Relaxed surfaces of AsSn3Te2 (P-3m1)

Miller indices refer to the conventional cell with roughly a = 4.3 Å, c = 10.7 Å. A slab's termination, or an adsorbate's site, needn't be the most stable one. Unless it was free, the lattice is the bulk crystal's, which may come from another functional.

A (01-12) slab (5 As, 15 Sn and 10 Te atoms), relaxed in r2SCAN+rVV10:
30
Lattice="4.2832 0 0 0 13.0485 0 0 0 26.7881" pbc="T T F"
Te 2.142 6.747 7.044
Te 2.142 2.175 7.178
Sn 0 4.311 7.331
Sn 0 8.929 7.339
As 2.142 11.074 7.368
Sn 0 12.881 7.652
Sn 2.142 11.129 10.139
Sn 2.142 6.548 10.181
Te 0 4.331 10.259
Te 0 8.816 10.287
As 0 0.055 10.417
Sn 2.142 1.981 10.425
Sn 0 0.155 13.259
Te 2.142 6.394 13.301
As 2.142 2.109 13.394
Sn 0 8.633 13.394
Sn 0 4.063 13.529
Te 2.142 10.872 13.487
Sn 2.142 2.237 16.363
As 0 4.163 16.372
Te 0 8.45 16.501
Te 0 12.936 16.53
Sn 2.142 6.138 16.649
Sn 2.142 10.719 16.607
Sn 0 4.385 19.136
As 2.142 6.192 19.42
Sn 0 8.338 19.449
Sn 0 12.956 19.457
Te 2.142 2.043 19.61
Te 2.142 10.52 19.744

A (0001) slab (2 As, 6 Sn and 4 Te atoms), relaxed in r2SCAN+rVV10:
12
Lattice="4.2832 0 0 0 7.4187 0 0 0 25.0144" pbc="T T F"
Sn 0 0.05 7.402
Te 0 2.535 8.928
Te 2.142 6.238 8.971
Sn 2.142 1.384 10.74
Sn 0 4.878 11.189
As 0 0.027 12.434
As 2.142 3.683 12.581
Sn 2.142 6.251 13.825
Sn 0 2.325 14.274
Te 0 4.89 16.043
Te 2.142 1.174 16.086
Sn 2.142 3.659 17.612

A (01-13) slab (5 As, 15 Sn and 10 Te atoms), relaxed in r2SCAN+rVV10 with the first 11 atoms held:
30
Lattice="4.2832 0 0 -2.1416 15.4616 0 0 0 26.5894" pbc="T T F"
Sn 2.142 1.948 11.248
As 0 0 11.486
Sn 0 13.514 11.724
Te 2.142 11.249 12.291
Sn 0 9.066 12.773
Te 2.142 6.882 13.256
Sn 0 4.617 13.823
As 2.142 2.67 14.061
Sn 0 0.722 14.299
Te 0 13.919 14.866
Sn 2.142 11.735 15.349
Te 2.154 5.582 7.163
Sn 0.01 3.673 7.822
Te 2.148 1.345 7.996
Sn 2.146 14.81 8.833
As 0.003 12.875 8.981
Sn 2.144 10.95 9.357
Te 0.002 8.629 9.666
Sn 2.142 6.457 10.083
Te 0.002 4.227 10.69
Te -0.002 9.49 15.864
Sn 2.141 7.182 16.423
As 0 5.316 16.591
Sn 2.139 3.275 16.782
Te 0 1.159 17.509
Sn -0.002 14.442 17.774
Te 2.14 12.174 18.415
Sn -0.002 9.965 18.769
As 2.138 7.751 19.092
Sn -0.003 5.993 19.336

A (01-11) slab (8 As, 24 Sn and 16 Te atoms), relaxed in r2SCAN+rVV10:
48
Lattice="4.2832 0 0 0 22.7144 0 0 0 28.3037" pbc="T T F"
As 0 22.669 7.208
Sn 2.142 1.491 7.829
Te 0 4.108 8.079
Sn 0 12.993 8.268
Te 2.142 14.996 8.324
Sn 2.142 6.07 8.725
Sn 0 17.579 8.919
Te 0 8.651 9.337
Te 2.142 19.659 9.275
Sn 0 22.044 9.848
Sn 2.142 10.617 10.228
As 2.142 1.171 10.598
Sn 0 3.071 11.021
As 0 12.712 11.006
Sn 2.142 14.439 11.507
Te 2.142 5.422 11.593
Te 0 16.778 11.769
Sn 0 7.617 12.127
Sn 2.142 18.937 12.311
Te 2.142 9.716 13.042
Te 0 20.984 13.043
Sn 2.142 0.566 13.354
Sn 0 11.974 13.713
As 0 2.37 13.975
As 2.142 13.834 14.329
Sn 2.142 4.229 14.591
Sn 0 15.637 14.95
Te 0 6.487 15.261
Te 2.142 17.933 15.261
Sn 0 19.981 15.993
Sn 2.142 8.587 16.177
Te 2.142 22.14 16.535
Te 0 10.782 16.711
Sn 0 1.764 16.796
As 2.142 3.491 17.298
Sn 2.142 13.132 17.283
As 0 15.033 17.705
Sn 0 5.586 18.076
Sn 2.142 16.874 18.456
Te 2.142 7.553 18.967
Te 0 19.258 19.029
Sn 2.142 21.338 19.385
Sn 0 10.133 19.579
Te 0 1.207 19.979
Sn 2.142 3.21 20.036
Te 2.142 12.095 20.225
Sn 0 14.712 20.475
As 2.142 16.248 21.095
